Relaxed structures from a DFT study of the aqueous equilibrium [Ga(NH2OH)(H2O)5]³⁺ + NH2OH ⇌ [Ga(NH2OH)2(H2O)4]³⁺ + H2O; ligand, in any protonation state: hydroxylamine

They can include metastable forms and fragments. Learned potentials proposed many of the starting structures.

A dissolved species (1 Ga, 14 H, 2 N and 6 O atoms, charge +3, singlet), relaxed in B3LYP-D4 in a continuum of water:
23
pbc="F F F"
Ga -0.173 -0.459 0.033
N -0.779 0.975 -2.343
O -1.255 -0.024 -1.503
H -1.449 1.758 -2.385
H 0.136 1.334 -2.001
N 1.74 1.653 0.359
O 1.278 0.701 -0.535
H 2.315 2.342 -0.15
H 2.326 1.224 1.094
O -0.989 1.075 1.13
O -1.636 -1.759 0.521
O 0.792 -1.991 -0.876
O 0.791 -0.926 1.765
H -0.651 0.607 -3.298
H 0.962 2.155 0.821
H -1.762 1.492 0.709
H -1.23 0.917 2.06
H -1.701 -2.011 1.459
H -2.536 -1.526 0.231
H 0.494 -2.892 -0.659
H 1.763 -1.991 -0.807
H 1.26 -1.779 1.769
H 0.302 -0.874 2.606

A dissolved species (1 Ga, 14 H, 2 N and 6 O atoms, charge +3, singlet), relaxed in B3LYP-D4 in a continuum of water:
23
pbc="F F F"
Ga -0.033 -0.146 -0.454
N 0.445 -0.97 2.29
O 0.99 -0.362 1.17
H 1.165 -1.544 2.755
H -0.352 -1.584 2.042
N 1.572 2.138 -0.111
O 1.216 1.191 -1.062
H 2.346 2.71 -0.481
H 0.784 2.768 0.114
O -1.049 0.04 -2.193
O 0.949 -1.674 -1.351
O -1.245 1.287 0.376
O -1.39 -1.536 0.163
H 0.109 -0.266 2.968
H 1.886 1.692 0.769
H -1.982 -0.239 -2.194
H -1.018 0.923 -2.603
H 1.019 -1.635 -2.322
H 1.847 -1.837 -1.013
H -1.509 1.184 1.308
H -2.051 1.519 -0.118
H -2.321 -1.26 0.234
H -1.379 -2.4 -0.287

A dissolved species (1 Ga, 14 H, 2 N and 6 O atoms, charge +3, singlet), relaxed in B3LYP-D4 in a continuum of water:
23
pbc="F F F"
Ga -0.435 0.211 0.016
N 1.054 -2.258 -0.342
O 0.564 -1.346 0.579
H 2.01 -2.007 -0.645
H 1.09 -3.193 0.09
N 1.284 0.92 2.124
O -0.029 1.066 1.695
H 1.616 -0.053 1.992
H 1.923 1.55 1.612
O -2.172 -0.594 0.685
O -0.878 -0.662 -1.769
O 1.195 1.07 -0.889
O -1.543 1.816 -0.513
H 0.455 -2.31 -1.185
H 1.338 1.152 3.126
H -2.08 -1.228 1.418
H -2.869 0.035 0.946
H -1.801 -0.941 -1.904
H -0.596 -0.202 -2.58
H 1.02 1.848 -1.448
H 1.815 0.507 -1.385
H -1.249 2.673 -0.158
H -1.714 1.945 -1.463

A dissolved species (1 Ga, 14 H, 2 N and 6 O atoms, charge +3, singlet), relaxed in B3LYP-D4 in a continuum of water:
23
pbc="F F F"
Ga 0.21 0.381 -0.19
N -1.558 -0.57 1.906
O -1.456 -0.242 0.564
H -2.488 -0.295 2.257
H -0.839 -0.086 2.474
N -1.036 -1.281 -2.089
O -0.426 -0.041 -1.959
H -1.756 -1.427 -1.359
H -1.492 -1.335 -3.012
O 0.931 0.825 1.665
O -0.462 2.292 -0.252
O 1.915 1.107 -0.998
O 1.1 -1.458 -0.016
H -0.085 2.858 -0.949
H 2.684 1.2 -0.408
H 1.753 0.382 1.944
H 2.062 -1.489 -0.159
H -1.448 -1.588 2.05
H 2.228 0.66 -1.804
H 0.92 -1.995 0.776
H -0.351 -2.052 -2.022
H 1.023 1.769 1.887
H -1.429 2.384 -0.308

A dissolved species with 12 outer waters (1 Ga, 38 H, 2 N and 18 O atoms, charge +3, singlet), relaxed in B3LYP-D4 in a continuum of water:
59
pbc="F F F"
Ga 0.162 0.421 0.653
N -2.132 0.328 2.472
O -1.768 0.522 1.146
H -3.044 0.773 2.646
H -1.43 0.75 3.104
N -1.665 -0.744 -1.266
O -0.391 -0.188 -1.125
H -2.162 -0.699 -0.36
H -2.202 -0.166 -1.955
O 0.624 1.078 2.493
O 0.098 2.362 0.065
O 2.086 0.3 0.185
O 0.355 -1.503 1.317
H 0.643 2.591 -0.739
H 2.604 1.152 0.141
H 1.1 0.397 3.046
H 0.735 -2.117 0.626
H -2.201 -0.701 2.662
H 2.349 -0.245 -0.608
H -0.472 -1.937 1.677
H -1.579 -1.74 -1.568
H 1.197 1.908 2.494
H -0.829 2.642 -0.142
O 1.044 0.547 -3.24
H 0.602 0.448 -4.096
H 0.385 0.274 -2.545
O 2.24 3.15 2.465
H 1.799 4.013 2.488
H 2.666 3.097 1.577
O 1.615 2.929 -2.076
H 1.366 3.706 -2.6
H 1.448 2.135 -2.646
O 1.726 -1.014 3.732
H 2.695 -1.041 3.734
H 1.456 -1.497 2.925
O 2.721 -1.15 -1.966
H 3.649 -1.187 -2.244
H 2.238 -0.611 -2.64
O -3.049 -3.738 0.287
H -3.847 -3.315 -0.065
H -2.39 -3.698 -0.446
O -1.906 -2.441 2.331
H -2.389 -2.928 1.606
H -1.839 -3.053 3.079
O 3.352 2.632 -0.011
H 2.899 2.895 -0.848
H 4.304 2.647 -0.191
O -1.122 -3.472 -1.667
H -1.115 -3.969 -2.499
H -0.186 -3.443 -1.347
O -2.809 1.305 -2.792
H -2.836 1.88 -1.992
H -3.73 1.232 -3.085
O 1.348 -3.073 -0.603
H 1.909 -2.477 -1.158
H 1.915 -3.813 -0.337
O -2.561 2.626 -0.374
H -3.114 3.33 -0.003
H -2.564 1.89 0.283
